Relaxed point defects in Hf2AlN (P63/mmc)

Each is one defect in a periodic cell, named by the atoms that it adds and removes. Nearby atoms may have rearranged, and its site needn't be the most stable one. Unless it was free, the lattice is the bulk crystal's, which may come from another functional.

One N vacancy (Al18Hf36N17), relaxed in r2SCAN:
71
Lattice="-9.5523 0 0 4.7761 -8.2725 0 0 0 14.2382" pbc="T T T"
N -3.173 -5.497 0
N 3.173 -5.497 0
N -4.776 -2.758 0.006
N -1.603 -2.776 0
N 1.603 -2.776 0
N -6.347 0 0
N -3.205 0 0
Hf 0 -7.356 1.28
Hf -3.167 -7.343 1.288
Hf 3.167 -7.343 1.288
Hf -4.776 -4.614 1.261
Hf -1.595 -4.594 1.28
Hf 1.595 -4.594 1.28
Hf 0 -1.859 1.288
Hf -6.384 -1.829 1.261
Hf -3.168 -1.829 1.261
Al -1.628 -6.455 3.558
Al 1.628 -6.455 3.558
Al -4.776 -6.433 3.569
Al -6.356 -3.67 3.557
Al -3.196 -3.67 3.557
Al 0 -3.635 3.558
Al -7.959 -0.92 3.569
Al -4.776 -0.933 3.557
Al -1.593 -0.92 3.569
Hf -3.185 -7.354 5.84
Hf 0 -7.355 5.831
Hf 3.185 -7.354 5.84
Hf -4.776 -4.593 5.849
Hf -1.594 -4.595 5.831
Hf 1.594 -4.595 5.831
Hf -6.365 -1.84 5.849
Hf -3.187 -1.84 5.849
Hf 0 -1.837 5.84
N -3.183 -5.512 7.119
N 0 -5.515 7.108
N 3.183 -5.512 7.119
N -4.776 -2.758 7.13
N -1.594 -2.76 7.119
N 1.594 -2.76 7.119
N -6.365 0 7.119
N -3.187 0 7.119
N 0 0 7.119
Hf -4.776 -6.435 8.399
Hf -1.589 -6.433 8.389
Hf 1.589 -6.433 8.389
Hf -6.37 -3.678 8.407
Hf -3.182 -3.678 8.407
Hf 0 -3.68 8.389
Hf -7.961 -0.919 8.399
Hf -4.776 -0.917 8.407
Hf -1.591 -0.919 8.399
Al -3.183 -7.353 10.67
Al 3.183 -7.353 10.67
Al 0 -7.34 10.681
Al -4.776 -4.638 10.681
Al -1.58 -4.603 10.681
Al 1.58 -4.603 10.681
Al -6.405 -1.817 10.681
Al -3.148 -1.817 10.681
Al 0 -1.839 10.67
Hf -4.776 -6.414 12.95
Hf -1.608 -6.443 12.977
Hf 1.608 -6.443 12.977
Hf -6.371 -3.678 12.958
Hf -3.181 -3.678 12.958
Hf 0 -3.658 12.977
Hf -7.943 -0.929 12.95
Hf -4.776 -0.916 12.958
Hf -1.61 -0.929 12.95
N 0 -5.515 14.232
